Relaxed structures: TiPtAu

In TiPtAu, every Au atom was replaced by Cu, Zn or Ag. Each began in the structure of TiPtAu, and the atoms and the lattice relaxed within its symmetry.

TiPtAu (P4/nmm), relaxed in AM05 (VASP):
{"group": "P4/nmm", "origin": 2, "cell": {"a": 3.343, "c": 8.46}, "sites": [["Au", "2c", 0.25, 0.25, 0.4118], ["Pt", "2c", 0.25, 0.25, 0.0901], ["Ti", "2c", 0.25, 0.25, 0.766]]}

TiPtAu (P4/nmm), relaxed in N12 (VASP):
{"group": "P4/nmm", "origin": 2, "cell": {"a": 3.351, "c": 8.519}, "sites": [["Au", "2c", 0.25, 0.25, 0.411], ["Pt", "2c", 0.25, 0.25, 0.0901], ["Ti", "2c", 0.25, 0.25, 0.7674]]}

TiPtAu (P4/nmm), relaxed in r2SCAN+SOC (our DFT code):
{"group": "P4/nmm", "origin": 2, "cell": {"a": 3.37, "c": 8.507}, "sites": [["Au", "2c", 0.25, 0.25, 0.4121], ["Pt", "2c", 0.25, 0.25, 0.0906], ["Ti", "2c", 0.25, 0.25, 0.7666]]}

TiPtAu (P4/nmm), relaxed in HISS (our DFT code):
{"group": "P4/nmm", "origin": 2, "cell": {"a": 3.344, "c": 8.548}, "sites": [["Au", "2c", 0.25, 0.25, 0.4112], ["Pt", "2c", 0.25, 0.25, 0.0913], ["Ti", "2c", 0.25, 0.25, 0.7689]]}

TiPtAu (P4/nmm), relaxed in HSE06 (our DFT code):
{"group": "P4/nmm", "origin": 2, "cell": {"a": 3.358, "c": 8.544}, "sites": [["Au", "2c", 0.25, 0.25, 0.4115], ["Pt", "2c", 0.25, 0.25, 0.0912], ["Ti", "2c", 0.25, 0.25, 0.7683]]}

TiPtCu (P4/nmm), relaxed in PBEsol (our DFT code):
{"group": "P4/nmm", "origin": 2, "cell": {"a": 3.261, "c": 8.054}, "sites": [["Cu", "2c", 0.25, 0.25, 0.4302], ["Pt", "2c", 0.25, 0.25, 0.1049], ["Ti", "2c", 0.25, 0.25, 0.7491]]}

TiPtCu (P4/nmm), relaxed in N12 (VASP):
{"group": "P4/nmm", "origin": 2, "cell": {"a": 3.269, "c": 8.072}, "sites": [["Cu", "2c", 0.25, 0.25, 0.4304], ["Pt", "2c", 0.25, 0.25, 0.1053], ["Ti", "2c", 0.25, 0.25, 0.75]]}

TiPtCu (P4/nmm), relaxed in r2SCAN+SOC (our DFT code):
{"group": "P4/nmm", "origin": 2, "cell": {"a": 3.28, "c": 8.1}, "sites": [["Cu", "2c", 0.25, 0.25, 0.431], ["Pt", "2c", 0.25, 0.25, 0.1057], ["Ti", "2c", 0.25, 0.25, 0.7501]]}

TiPtCu (P4/nmm), relaxed in HISS (our DFT code):
{"group": "P4/nmm", "origin": 2, "cell": {"a": 3.268, "c": 8.126}, "sites": [["Cu", "2c", 0.25, 0.25, 0.4301], ["Pt", "2c", 0.25, 0.25, 0.1053], ["Ti", "2c", 0.25, 0.25, 0.7529]]}

TiPtCu (P4/nmm), relaxed in HSE06 (our DFT code):
{"group": "P4/nmm", "origin": 2, "cell": {"a": 3.282, "c": 8.128}, "sites": [["Cu", "2c", 0.25, 0.25, 0.4302], ["Pt", "2c", 0.25, 0.25, 0.1055], ["Ti", "2c", 0.25, 0.25, 0.7528]]}

TiPtZn (P4/nmm), relaxed in PBEsol (our DFT code):
{"group": "P4/nmm", "origin": 2, "cell": {"a": 3.337, "c": 8.255}, "sites": [["Pt", "2c", 0.25, 0.25, 0.1017], ["Ti", "2c", 0.25, 0.25, 0.7689], ["Zn", "2c", 0.25, 0.25, 0.4278]]}

TiPtZn (P4/nmm), relaxed in N12 (VASP):
{"group": "P4/nmm", "origin": 2, "cell": {"a": 3.339, "c": 8.297}, "sites": [["Pt", "2c", 0.25, 0.25, 0.1017], ["Ti", "2c", 0.25, 0.25, 0.7697], ["Zn", "2c", 0.25, 0.25, 0.4275]]}

TiPtZn (P4/nmm), relaxed in r2SCAN+SOC (our DFT code):
{"group": "P4/nmm", "origin": 2, "cell": {"a": 3.361, "c": 8.303}, "sites": [["Pt", "2c", 0.25, 0.25, 0.1028], ["Ti", "2c", 0.25, 0.25, 0.7708], ["Zn", "2c", 0.25, 0.25, 0.4302]]}

TiPtZn (P4/nmm), relaxed in HISS (our DFT code):
{"group": "P4/nmm", "origin": 2, "cell": {"a": 3.349, "c": 8.361}, "sites": [["Pt", "2c", 0.25, 0.25, 0.1024], ["Ti", "2c", 0.25, 0.25, 0.774], ["Zn", "2c", 0.25, 0.25, 0.4324]]}

TiPtZn (P4/nmm), relaxed in HSE06 (our DFT code):
{"group": "P4/nmm", "origin": 2, "cell": {"a": 3.345, "c": 8.462}, "sites": [["Pt", "2c", 0.25, 0.25, 0.1013], ["Ti", "2c", 0.25, 0.25, 0.7745], ["Zn", "2c", 0.25, 0.25, 0.4304]]}

TiPtAg (P4/nmm), relaxed in PBEsol (our DFT code):
{"group": "P4/nmm", "origin": 2, "cell": {"a": 3.348, "c": 8.505}, "sites": [["Ag", "2c", 0.25, 0.25, 0.4175], ["Pt", "2c", 0.25, 0.25, 0.094], ["Ti", "2c", 0.25, 0.25, 0.7713]]}

TiPtAg (P4/nmm), relaxed in AM05 (VASP):
{"group": "P4/nmm", "origin": 2, "cell": {"a": 3.341, "c": 8.505}, "sites": [["Ag", "2c", 0.25, 0.25, 0.4171], ["Pt", "2c", 0.25, 0.25, 0.0936], ["Ti", "2c", 0.25, 0.25, 0.7714]]}

TiPtAg (P4/nmm), relaxed in N12 (VASP):
{"group": "P4/nmm", "origin": 2, "cell": {"a": 3.352, "c": 8.564}, "sites": [["Ag", "2c", 0.25, 0.25, 0.4163], ["Pt", "2c", 0.25, 0.25, 0.0937], ["Ti", "2c", 0.25, 0.25, 0.7734]]}

TiPtAg (P4/nmm), relaxed in r2SCAN+SOC (our DFT code):
{"group": "P4/nmm", "origin": 2, "cell": {"a": 3.371, "c": 8.586}, "sites": [["Ag", "2c", 0.25, 0.25, 0.4178], ["Pt", "2c", 0.25, 0.25, 0.0944], ["Ti", "2c", 0.25, 0.25, 0.774]]}

TiPtAg (P4/nmm), relaxed in HISS (our DFT code):
{"group": "P4/nmm", "origin": 2, "cell": {"a": 3.348, "c": 8.659}, "sites": [["Ag", "2c", 0.25, 0.25, 0.4157], ["Pt", "2c", 0.25, 0.25, 0.0936], ["Ti", "2c", 0.25, 0.25, 0.7778]]}

TiPtAg (P4/nmm), relaxed in HSE06 (our DFT code):
{"group": "P4/nmm", "origin": 2, "cell": {"a": 3.362, "c": 8.626}, "sites": [["Ag", "2c", 0.25, 0.25, 0.4164], ["Pt", "2c", 0.25, 0.25, 0.094], ["Ti", "2c", 0.25, 0.25, 0.7756]]}

TiPtCu (P4/nmm), held on the lattice of TiPtAu, relaxed in r2SCAN (our DFT code):
{"group": "P4/nmm", "origin": 2, "cell": {"a": 3.373, "c": 8.534}, "sites": [["Cu", "2c", 0.25, 0.25, 0.4309], ["Pt", "2c", 0.25, 0.25, 0.1102], ["Ti", "2c", 0.25, 0.25, 0.7552]]}

TiPtCu (P4/nmm), held on the lattice of TiPtAu, relaxed in PBEsol (our DFT code):
{"group": "P4/nmm", "origin": 2, "cell": {"a": 3.351, "c": 8.468}, "sites": [["Cu", "2c", 0.25, 0.25, 0.4294], ["Pt", "2c", 0.25, 0.25, 0.108], ["Ti", "2c", 0.25, 0.25, 0.7546]]}

TiPtCu (P4/nmm), held on the lattice of TiPtAu, relaxed in N12 (VASP):
{"group": "P4/nmm", "origin": 2, "cell": {"a": 3.351, "c": 8.519}, "sites": [["Cu", "2c", 0.25, 0.25, 0.429], ["Pt", "2c", 0.25, 0.25, 0.1078], ["Ti", "2c", 0.25, 0.25, 0.7557]]}

TiPtCu (P4/nmm), held on the lattice of TiPtAu, relaxed in r2SCAN+SOC (our DFT code):
{"group": "P4/nmm", "origin": 2, "cell": {"a": 3.37, "c": 8.507}, "sites": [["Cu", "2c", 0.25, 0.25, 0.4305], ["Pt", "2c", 0.25, 0.25, 0.1089], ["Ti", "2c", 0.25, 0.25, 0.7556]]}

TiPtCu (P4/nmm), held on the lattice of TiPtAu, relaxed in HISS (our DFT code):
{"group": "P4/nmm", "origin": 2, "cell": {"a": 3.344, "c": 8.549}, "sites": [["Cu", "2c", 0.25, 0.25, 0.4283], ["Pt", "2c", 0.25, 0.25, 0.1071], ["Ti", "2c", 0.25, 0.25, 0.7595]]}

TiPtCu (P4/nmm), held on the lattice of TiPtAu, relaxed in HSE06 (our DFT code):
{"group": "P4/nmm", "origin": 2, "cell": {"a": 3.358, "c": 8.545}, "sites": [["Cu", "2c", 0.25, 0.25, 0.4285], ["Pt", "2c", 0.25, 0.25, 0.1074], ["Ti", "2c", 0.25, 0.25, 0.7593]]}
